Relaxed surfaces of Be2ZnO3 (Cmc21)

Miller indices refer to the conventional cell with roughly a = 8.5 Å, b = 5.0 Å, c = 4.7 Å. A slab's termination, or an adsorbate's site, needn't be the most stable one. Unless it was free, the lattice is the bulk crystal's, which may come from another functional.

A (100) slab (12 Be, 18 O and 6 Zn atoms), relaxed in r2SCAN with the first 12 atoms held:
36
Lattice="4.5829 0 0 0 4.9638 0 0 0 25.3996" pbc="T T F"
Zn 2.36 0.894 11.29
O 0.371 1.066 11.29
O 2.662 3.897 11.29
Zn 0.068 4.069 11.29
Be 0.022 1.686 12.791
Be 2.314 3.278 12.791
O 2.955 1.768 12.946
O 0.663 3.196 12.946
O 0.663 0.714 13.954
O 2.955 4.25 13.954
Be 2.314 0.796 14.109
Be 0.022 4.168 14.109
O 2.643 1.429 6.958
O 0.351 3.534 6.958
Zn 4.544 1.649 7.06
Zn 2.252 3.315 7.06
Be 2.308 0.806 8.439
Be 0.016 4.158 8.439
O 0.658 0.708 8.616
O 2.949 4.256 8.616
O 2.953 1.769 9.637
O 0.661 3.195 9.637
Be 0.02 1.684 9.797
Be 2.312 3.28 9.797
O 2.653 1.407 15.618
Zn 0.065 1.585 15.595
Zn 2.357 3.379 15.595
O 0.361 3.557 15.618
Be 2.312 0.782 17.195
Be 0.021 4.181 17.195
O 0.654 0.721 17.301
O 2.945 4.243 17.301
O 2.99 1.792 18.247
Be 4.518 1.841 18.16
Be 2.227 3.123 18.16
O 0.698 3.172 18.247

A (010) slab (20 Be, 30 O and 10 Zn atoms), relaxed in r2SCAN:
60
Lattice="4.5829 0 0 0 8.6402 0 0 0 24.9215" pbc="T T F"
O 3.002 1.666 7.027
O 3.002 6.974 7.027
Zn 4.536 4.32 7.325
Be 4.443 1.459 7.381
O 2.653 4.32 7.36
Be 4.443 7.181 7.381
Zn 2.333 0 7.642
O 0.381 0 7.678
Be 2.336 2.835 7.874
Be 2.336 5.805 7.874
O 0.674 2.653 8
O 0.674 5.987 8
O 2.979 2.665 9.472
O 2.979 5.975 9.472
Be 0.027 2.822 9.575
Be 0.027 5.818 9.575
Zn 0.059 0 9.703
O 2.668 0 9.771
O 0.395 4.32 10.145
Zn 2.383 4.32 10.307
Be 2.34 1.489 10.402
Be 2.34 7.151 10.402
O 0.683 1.661 10.51
O 0.683 6.98 10.51
O 2.975 1.65 11.934
O 2.975 6.991 11.934
Be 0.041 1.504 12.03
Be 0.041 7.137 12.03
Zn 0.085 4.32 12.121
O 2.683 4.32 12.284
O 0.391 0 12.637
Zn 2.376 0 12.801
Be 2.333 2.816 12.891
Be 2.333 5.824 12.891
O 0.684 2.671 12.988
O 0.684 5.97 12.988
O 2.974 2.66 14.411
O 2.974 5.981 14.411
Be 0.049 2.831 14.519
Be 0.049 5.81 14.519
Zn 0.091 0 14.614
O 2.686 0 14.777
O 0.376 4.32 15.15
Zn 2.35 4.32 15.219
Be 2.319 1.498 15.347
Be 2.319 7.142 15.347
O 0.688 1.655 15.449
O 0.688 6.986 15.449
O 2.966 1.667 16.921
O 2.966 6.973 16.921
Be 0.045 1.485 17.047
Be 0.045 7.155 17.047
O 2.672 4.32 17.243
Zn 0.041 4.32 17.279
Be 2.152 2.861 17.54
Be 2.152 5.78 17.54
O 0.361 0 17.562
Zn 2.245 0 17.597
O 0.711 2.654 17.894
O 0.711 5.987 17.894

A (110) slab (12 Be, 18 O and 6 Zn atoms), relaxed in r2SCAN:
36
Lattice="4.5829 0 0 0 4.9823 0 0 0 25.4366" pbc="T T F"
O 0.707 3.964 7.006
Zn 4.567 0.72 7.119
O 2.675 0.734 7.173
Be 2.182 4.249 7.256
O 2.963 3.237 8.192
Be 0.038 3.31 8.314
Be 2.317 1.733 8.404
O 0.666 1.819 8.588
O 0.381 4.306 9.653
Be 0.031 0.942 9.847
O 2.962 1.124 9.846
Zn 2.38 4.228 9.828
O 0.676 1.466 11.265
Be 2.327 1.639 11.27
Zn 0.085 3.336 11.349
O 2.677 3.245 11.505
O 2.968 0.75 12.505
Be 0.036 0.849 12.651
Be 2.327 4.244 12.785
O 0.677 4.343 12.931
O 0.385 1.848 13.932
Zn 2.376 1.757 14.087
Be 0.036 3.454 14.167
O 2.968 3.627 14.171
Zn 0.088 0.865 15.609
O 0.671 3.969 15.591
Be 2.323 4.151 15.589
O 2.672 0.787 15.783
O 2.958 3.274 16.848
Be 0.026 3.36 17.032
Be 2.329 1.783 17.123
O 0.672 1.856 17.245
Be 4.473 0.844 18.181
O 0.384 4.359 18.264
Zn 2.275 4.373 18.318
O 2.999 1.129 18.43

A (310) slab (20 Be, 30 O and 10 Zn atoms), relaxed in r2SCAN:
60
Lattice="4.5829 0 0 0 8.6083 0 0 0 24.9952" pbc="T T F"
O 0.359 3.126 6.986
O 0.703 8.423 7.05
Zn 2.233 2.996 7.188
O 0.705 5.791 7.413
Be 2.159 8.516 7.381
Be 2.207 5.842 7.509
O 2.96 7.204 7.714
Zn 0.06 1.421 7.829
Be 0.05 7.191 7.795
Be 0.05 4.421 7.892
O 2.681 1.269 7.998
O 2.965 4.567 8.036
O 0.682 4.136 9.469
O 0.378 7.416 9.514
Be 2.313 4.28 9.583
Be 2.31 1.493 9.661
Zn 2.36 7.279 9.67
O 0.677 1.487 9.797
O 2.967 2.904 10.157
Be 0.045 2.9 10.32
Be 0.045 0.12 10.441
Zn 0.09 5.714 10.447
O 2.968 0.283 10.554
O 2.681 5.561 10.551
O 0.385 3.122 11.95
Zn 2.376 2.976 12.041
O 0.681 8.475 11.955
Be 2.328 0.017 12.061
Be 2.33 5.79 12.169
O 0.679 5.803 12.337
O 2.97 7.227 12.658
Be 0.038 7.24 12.826
Be 0.036 4.404 12.935
O 2.677 1.299 13.045
Zn 0.084 1.445 12.954
O 2.972 4.555 13.041
O 0.677 4.139 14.442
O 0.39 7.469 14.444
Zn 2.382 7.316 14.548
Be 2.336 4.301 14.555
Be 2.336 1.522 14.675
O 0.675 1.518 14.838
O 2.968 2.935 15.199
Be 0.019 2.928 15.334
Zn 0.069 5.751 15.325
Be 0.022 0.142 15.412
O 2.974 0.286 15.526
O 2.67 5.614 15.481
O 0.39 3.153 16.997
O 0.673 8.463 16.959
Be 2.342 0.001 17.104
Zn 2.352 3.001 17.166
Be 2.341 5.839 17.2
O 0.668 5.826 17.282
Be 4.498 7.188 17.486
Be 4.45 4.514 17.614
O 2.997 7.239 17.582
Zn 4.525 1.426 17.807
O 2.995 4.607 17.945
O 2.65 1.296 18.009
